Relaxed structures: P63/mmc InGaO3(10-10) on P-3m1 Pd3P2S8(0001)

2 cells of InGaO3(10-10) on 2 of Pd3P2S8(0001), with [1-210] along [11-20]; the film is strained by +3.3% and −1.2% in the plane and −0.9% along its normal. The learned potential PET-MAD placed the film on the substrate, for up to three pairs of terminations. DFT then relaxed up to 6 Å on each side of the interface, with the rest of the substrate held and the rest of the film rigid, and the same atoms of each slab alone.

The interface (28 Ga, 28 In, 84 O, 12 P, 18 Pd and 48 S atoms), relaxed in r2SCAN+rVV10:
218
Lattice="6.8632 0 0 0 11.8874 0 0 0 57.6" pbc="T T F"
S 3.428 1.979 6.735
S 6.86 7.923 6.735
P 3.432 1.985 8.633
P 0 7.929 8.633
S 1.843 1.07 9.701
S 5.018 1.069 9.703
S 3.434 3.817 9.7
S 1.586 7.013 9.703
S 5.274 7.013 9.701
S 0.002 9.76 9.7
Pd 3.429 0 11.056
Pd 1.711 2.977 11.054
Pd 5.149 2.975 11.059
Pd 6.86 5.944 11.056
Pd 1.717 8.919 11.059
Pd 5.143 8.921 11.054
S 0.001 2.13 12.408
S 1.585 4.881 12.407
S 5.276 4.881 12.412
S 3.433 8.074 12.408
S 1.844 10.824 12.412
S 5.016 10.825 12.407
P 0 3.962 13.47
P 3.432 9.906 13.47
S 3.432 1.981 13.994
S 0 7.925 13.994
S 0 3.962 15.376
S 3.432 9.906 15.376
P 3.432 1.981 15.9
P 0 7.925 15.9
S 1.845 1.065 16.954
S 5.018 1.065 16.954
S 3.432 3.813 16.954
S 1.586 7.009 16.954
S 5.277 7.009 16.954
S 0 9.756 16.954
Pd 3.432 0 18.315
Pd 1.716 2.972 18.315
Pd 5.147 2.972 18.315
Pd 0 5.944 18.315
Pd 1.716 8.915 18.315
Pd 5.147 8.915 18.315
S 0 2.131 19.677
S 1.586 4.878 19.677
S 5.277 4.878 19.677
S 3.432 8.075 19.677
S 1.845 10.822 19.677
S 5.018 10.822 19.677
P 0 3.962 20.731
P 3.432 9.906 20.731
S 3.432 1.981 21.255
S 0 7.925 21.255
S 0 3.962 22.637
S 3.432 9.906 22.637
P 3.432 1.981 23.161
P 0 7.925 23.161
S 1.846 1.051 24.218
S 5.017 1.051 24.218
S 3.431 3.811 24.211
S 1.599 7.024 24.21
S 5.264 7.024 24.21
S 0 9.759 24.232
Pd -0.001 5.954 25.539
Pd 1.716 2.966 25.564
Pd 5.146 2.966 25.564
Pd 1.722 8.922 25.592
Pd 5.141 8.922 25.592
Pd 3.432 11.876 25.587
S 6.862 2.144 26.948
S 1.6 4.891 26.886
S 5.26 4.891 26.883
S 3.432 8.086 26.961
S 1.85 10.822 26.96
S 5.014 10.822 26.959
P 6.861 4.019 27.931
P 3.432 9.912 28.06
S 6.856 4.282 29.814
S 3.432 9.923 29.962
O 1.79 2.141 31.836
O 5.047 2.142 31.835
O 1.632 5.842 31.866
O 5.207 5.842 31.865
Ga 1.702 3.986 32.088
Ga 5.135 3.987 32.089
In 3.419 0.882 32.791
In 6.85 1.369 32.805
In 3.419 6.623 32.819
In 6.851 7.122 32.812
O 6.851 3.831 32.921
O 3.419 4.138 32.908
O 6.85 9.533 32.928
O 3.419 10.325 32.929
O 1.528 0.068 33.618
O 5.309 0.069 33.618
O 1.88 7.92 33.635
O 4.958 7.92 33.635
Ga 1.7 9.937 33.648
Ga 5.137 9.937 33.648
O 3.419 2.006 34.687
O 6.85 5.976 34.692
O 6.85 2.087 34.847
Ga 3.419 3.947 34.802
Ga 6.851 4.032 34.807
O 3.419 5.888 34.85
In 1.688 0.962 35.62
In 5.149 0.961 35.62
O 1.703 3.991 35.616
O 5.135 3.991 35.616
In 1.718 7.017 35.626
In 5.12 7.016 35.626
O 1.702 9.94 35.614
O 5.135 9.94 35.614
O 6.85 8.005 36.548
O 3.419 11.867 36.547
O 3.419 8.019 36.576
Ga 3.418 9.939 36.559
Ga 6.85 9.933 36.56
O 6.85 11.852 36.576
O 1.703 2.038 37.532
O 5.134 2.038 37.532
Ga 1.703 3.991 37.502
Ga 5.135 3.991 37.502
O 1.703 5.943 37.534
O 5.134 5.943 37.534
O 3.419 3.99 38.425
O 6.851 3.99 38.425
In 3.419 1.02 38.471
In 6.85 1.02 38.471
In 3.418 6.962 38.473
In 6.85 6.962 38.473
O 3.418 9.934 38.519
O 6.85 9.934 38.519
O 1.703 -0.001 39.41
O 5.135 -0.001 39.41
O 1.703 7.983 39.41
O 5.135 7.983 39.41
Ga 1.702 9.935 39.441
Ga 5.134 9.935 39.441
O 3.419 2.038 40.382
O 6.85 2.038 40.382
Ga 3.419 3.991 40.352
Ga 6.851 3.991 40.352
O 3.419 5.943 40.384
O 6.85 5.943 40.384
In 1.703 1.02 41.32
In 5.135 1.02 41.32
O 1.703 3.99 41.274
O 5.135 3.99 41.274
In 1.703 6.962 41.322
In 5.134 6.962 41.322
O 1.702 9.934 41.368
O 5.134 9.934 41.368
O 3.419 -0.001 42.26
O 6.85 -0.001 42.26
O 3.419 7.983 42.259
O 6.85 7.983 42.259
Ga 3.418 9.935 42.29
Ga 6.85 9.935 42.29
O 1.703 2.038 43.231
O 5.134 2.038 43.231
Ga 1.703 3.991 43.201
Ga 5.135 3.991 43.201
O 1.703 5.943 43.233
O 5.134 5.943 43.233
O 3.419 3.99 44.123
O 6.851 3.99 44.123
In 3.419 1.02 44.17
In 6.85 1.02 44.17
In 3.418 6.962 44.172
In 6.85 6.962 44.172
O 3.418 9.934 44.217
O 6.85 9.934 44.217
O 1.703 -0.001 45.109
O 5.135 -0.001 45.109
O 1.703 7.983 45.109
O 5.135 7.983 45.109
Ga 1.702 9.935 45.14
Ga 5.134 9.935 45.14
O 3.418 2.055 46.085
O 6.849 2.055 46.085
Ga 3.419 3.99 46.084
Ga 6.851 3.99 46.084
O 3.42 5.924 46.085
O 6.852 5.924 46.085
In 1.702 1.072 47.022
In 5.134 1.072 47.022
O 1.703 3.987 47.019
O 5.134 3.987 47.019
In 1.704 6.909 47.021
In 5.135 6.909 47.021
O 1.703 9.933 47.017
O 5.135 9.933 47.017
Ga 3.419 9.933 47.821
Ga 6.851 9.933 47.821
O 3.42 8.002 47.869
O 6.852 8.002 47.869
O 3.418 11.865 47.869
O 6.85 11.865 47.869
Ga 1.701 3.989 48.989
Ga 5.133 3.989 48.989
O 1.702 1.899 49.056
O 5.133 1.899 49.056
O 1.705 6.079 49.05
O 5.137 6.079 49.05
O 3.416 4 49.677
O 6.848 4 49.677
O 3.423 9.937 49.722
O 6.854 9.937 49.722
In 3.419 0.833 49.865
In 6.851 0.833 49.865
In 3.421 7.134 49.863
In 6.852 7.134 49.863
Ga 1.707 9.931 50.55
Ga 5.138 9.931 50.55
O 1.707 8.112 50.875
O 5.138 8.112 50.875
O 1.705 11.748 50.884
O 5.137 11.748 50.884

The strained slab of P63/mmc InGaO3(10-10) alone (28 Ga, 28 In and 84 O atoms), relaxed in r2SCAN+rVV10:
140
Lattice="6.8632 0 0 0 11.8874 0 0 0 33.6" pbc="T T F"
O 1.782 2.161 7.277
O 5.056 2.162 7.276
O 1.625 5.826 7.277
O 5.213 5.826 7.277
Ga 1.704 3.994 7.557
Ga 5.135 3.994 7.557
In 3.419 0.879 8.248
In 6.85 7.108 8.249
In 6.85 1.379 8.258
In 3.419 6.608 8.259
O 6.851 3.837 8.374
O 3.419 4.15 8.374
O 6.85 9.534 8.392
O 3.419 10.34 8.392
O 1.527 0.081 9.066
O 5.311 0.081 9.066
O 1.879 7.906 9.067
O 4.957 7.907 9.067
Ga 1.703 9.937 9.096
Ga 5.135 9.937 9.096
O 3.419 2.01 10.139
O 6.85 5.977 10.14
O 6.85 2.093 10.302
Ga 3.419 3.951 10.264
Ga 6.85 4.035 10.264
O 3.418 5.893 10.303
In 1.687 0.965 11.072
In 5.15 0.964 11.073
O 1.703 3.995 11.07
O 5.135 3.994 11.07
In 1.718 7.022 11.074
In 5.118 7.022 11.073
O 1.702 9.938 11.061
O 5.134 9.936 11.061
O 3.418 8.021 12.026
O 6.849 8.005 11.997
Ga 3.418 9.941 12.011
Ga 6.85 9.933 12.01
O 3.418 11.869 11.996
O 6.85 11.853 12.026
O 1.702 2.042 12.985
O 5.134 2.042 12.985
Ga 1.703 3.994 12.954
Ga 5.134 3.994 12.954
O 1.702 5.946 12.987
O 5.134 5.946 12.987
In 3.418 1.023 13.923
In 6.85 1.023 13.923
O 3.419 3.994 13.877
O 6.85 3.994 13.877
In 3.418 6.966 13.925
In 6.849 6.966 13.925
O 3.418 9.938 13.971
O 6.849 9.938 13.971
O 1.702 0.003 14.863
O 5.134 0.003 14.863
O 1.702 7.986 14.862
O 5.134 7.986 14.862
Ga 1.702 9.938 14.893
Ga 5.134 9.938 14.893
O 3.418 2.042 15.834
O 6.85 2.042 15.834
Ga 3.419 3.994 15.804
Ga 6.85 3.994 15.804
O 3.418 5.946 15.836
O 6.85 5.946 15.836
O 1.703 3.994 16.726
O 5.134 3.994 16.726
In 1.702 1.023 16.772
In 5.134 1.023 16.772
In 1.702 6.966 16.774
In 5.134 6.966 16.774
O 1.702 9.938 16.82
O 5.133 9.938 16.82
O 3.418 0.003 17.712
O 6.85 0.003 17.712
O 3.418 7.986 17.711
O 6.85 7.986 17.711
Ga 3.418 9.938 17.742
Ga 6.849 9.938 17.742
O 1.702 2.042 18.683
O 5.134 2.042 18.683
Ga 1.703 3.994 18.653
Ga 5.134 3.994 18.653
O 1.702 5.946 18.685
O 5.134 5.946 18.685
In 3.418 1.023 19.622
In 6.85 1.023 19.622
O 3.419 3.994 19.576
O 6.85 3.994 19.576
In 3.418 6.966 19.624
In 6.849 6.966 19.624
O 3.418 9.938 19.669
O 6.849 9.938 19.669
O 1.702 0.003 20.561
O 5.134 0.003 20.561
O 1.702 7.986 20.561
O 5.134 7.986 20.561
Ga 1.702 9.938 20.592
Ga 5.134 9.938 20.592
O 3.417 2.059 21.537
O 6.849 2.059 21.537
Ga 3.419 3.993 21.536
Ga 6.85 3.993 21.536
O 3.42 5.927 21.537
O 6.851 5.927 21.537
In 1.702 1.075 22.474
In 5.133 1.075 22.474
O 1.702 3.99 22.471
O 5.134 3.99 22.471
In 1.703 6.912 22.473
In 5.135 6.912 22.473
O 1.703 9.937 22.469
O 5.134 9.937 22.469
O 3.42 8.005 23.321
O 6.852 8.005 23.321
Ga 3.419 9.937 23.273
Ga 6.85 9.937 23.273
O 3.418 11.868 23.321
O 6.849 11.868 23.321
Ga 1.701 3.992 24.441
Ga 5.132 3.992 24.441
O 1.701 1.903 24.509
O 5.133 1.903 24.509
O 1.705 6.082 24.503
O 5.136 6.082 24.503
O 3.416 4.003 25.129
O 6.847 4.003 25.129
O 3.422 9.94 25.174
O 6.854 9.94 25.174
In 3.419 0.836 25.317
In 6.85 0.836 25.317
In 3.42 7.137 25.315
In 6.852 7.137 25.315
Ga 1.706 9.934 26.002
Ga 5.138 9.934 26.002
O 1.706 8.115 26.327
O 5.138 8.115 26.327
O 1.705 11.751 26.336
O 5.136 11.751 26.336
